Relaxed crystal structures

CuO (P6222), relaxed in r2SCAN+U:
{"group": "P6_222", "cell": {"a": 2.948, "c": 7.823}, "sites": [["Cu", "3c", 0.5, 0, 0], ["O", "3b", 0, 0, 0.5]]}

Cu4O3 (I41/amd), relaxed in r2SCAN+U:
{"group": "I4_1/amd", "origin": 2, "cell": {"a": 5.789, "c": 9.942}, "sites": [["Cu", "8c", 0, 0, 0], ["Cu", "8d", 0, 0, 0.5], ["O", "8e", 0, 0.25, 0.1155], ["O", "4b", 0, 0.25, 0.375]]}

Cu3O2 (Cmmm), relaxed in r2SCAN+U:
{"group": "Cmmm", "cell": {"a": 5.25, "b": 10.318, "c": 2.877}, "sites": [["Cu", "2a", 0, 0, 0], ["Cu", "4f", 0.25, 0.25, 0.5], ["O", "4j", 0, 0.1244, 0.5]]}

Cu3O2 (Cmmm), relaxed in HSE06:
{"group": "Cmmm", "cell": {"a": 5.482, "b": 10.018, "c": 2.915}, "sites": [["Cu", "2a", 0, 0, 0], ["Cu", "4f", 0.25, 0.25, 0.5], ["O", "4j", 0, 0.1276, 0.5]]}

CuO (C2/c), relaxed in r2SCAN+U:
{"group": "C2/c", "cell": {"a": 4.217, "b": 3.957, "c": 5.159, "beta": 94.31}, "sites": [["Cu", "4c", 0.25, 0.25, 0], ["O", "4e", 0, 0.0258, 0.25]]}

CuO (P2/m), relaxed in r2SCAN+U:
{"group": "P2/m", "cell": {"a": 2.893, "b": 2.889, "c": 5.159, "beta": 94.99}, "sites": [["Cu", "1a", 0, 0, 0], ["Cu", "1h", 0.5, 0.5, 0.5], ["O", "2m", 0.4612, 0, 0.7491]]}
